Relaxed crystal structures

Na2WCl6 (P21/c), relaxed in r2SCAN+U:
{"group": "P2_1/n", "cell": {"a": 6.659, "b": 6.979, "c": 9.607, "beta": 95.86}, "sites": [["Na", "4e", 0.5439, 0.8912, 0.2171], ["W", "2a", 0, 0, 0], ["Cl", "4e", 0.1576, 0.2888, 0.9355], ["Cl", "4e", 0.7075, 0.1828, 0.0609], ["Cl", "4e", 0.1508, 0.0381, 0.2341]]}

W2Cl6F (P42/mmc), relaxed in r2SCAN+U:
{"group": "P4_2/mmc", "cell": {"a": 7.51, "c": 8.376}, "sites": [["W", "2a", 0, 0, 0], ["W", "2c", 0, 0.5, 0], ["F", "2e", 0, 0, 0.25], ["Cl", "4i", 0, 0.5, 0.2759], ["Cl", "8q", 0.2148, 0.2536, 0]]}

CsW2Cl7 (P42/mmc), relaxed in r2SCAN+U:
{"group": "P4_2/mmc", "cell": {"a": 7.297, "c": 9.989}, "sites": [["Cs", "2f", 0.5, 0.5, 0.25], ["W", "2a", 0, 0, 0], ["W", "2c", 0, 0.5, 0], ["Cl", "4i", 0, 0.5, 0.2423], ["Cl", "8q", 0.2331, 0.2483, 0], ["Cl", "2e", 0, 0, 0.25]]}

WOCl2 (P42/mcm), relaxed in r2SCAN+U:
{"group": "P4_2/mcm", "cell": {"a": 5.382, "c": 11.997}, "sites": [["W", "2a", 0, 0, 0], ["W", "2c", 0.5, 0.5, 0], ["O", "4i", 0.2388, 0.2388, 0], ["Cl", "8o", 0.2477, 0.2477, 0.3646]]}

WOCl2 (P42/mnm), relaxed in r2SCAN+U:
{"group": "P4_2/mnm", "cell": {"a": 5.382, "c": 11.989}, "sites": [["W", "2a", 0, 0, 0], ["W", "2b", 0, 0, 0.5], ["O", "4f", 0.2388, 0.2388, 0], ["Cl", "8j", 0.2524, 0.2524, 0.3645]]}

WICl2 (Fdd2), relaxed in r2SCAN+U:
{"group": "Fdd2", "cell": {"a": 22.295, "b": 11.149, "c": 7.934}, "sites": [["W", "16b", 0.0821, -0.0144, 0], ["I", "16b", 0.0779, 0.7341, -0.0022], ["Cl", "16b", 0.155, 0.9594, 0.7632], ["Cl", "8a", 0, 0, 0.2113], ["Cl", "8a", 0, 0, 0.7885]]}

WOCl2 (C2/c), relaxed in r2SCAN+U:
{"group": "C2/c", "cell": {"a": 10.799, "b": 10.806, "c": 8.567, "beta": 128.76}, "sites": [["W", "4a", 0, 0, 0], ["W", "4d", 0.25, 0.25, 0.5], ["O", "8f", 0.8749, 0.1195, 0.987], ["Cl", "4e", 0, 0.8838, 0.25], ["Cl", "4e", 0, 0.3644, 0.25], ["Cl", "8f", 0.2403, 0.122, 0.2503]]}

VWO2Cl4 (C2/c), relaxed in r2SCAN+U:
{"group": "C2/c", "cell": {"a": 10.439, "b": 10.545, "c": 8.54, "beta": 128.56}, "sites": [["W", "4a", 0, 0, 0], ["V", "4d", 0.25, 0.25, 0.5], ["O", "8f", 0.8705, 0.1225, 0.9864], ["Cl", "4e", 0, 0.8806, 0.25], ["Cl", "4e", 0, 0.3607, 0.25], ["Cl", "8f", 0.2435, 0.1221, 0.2514]]}
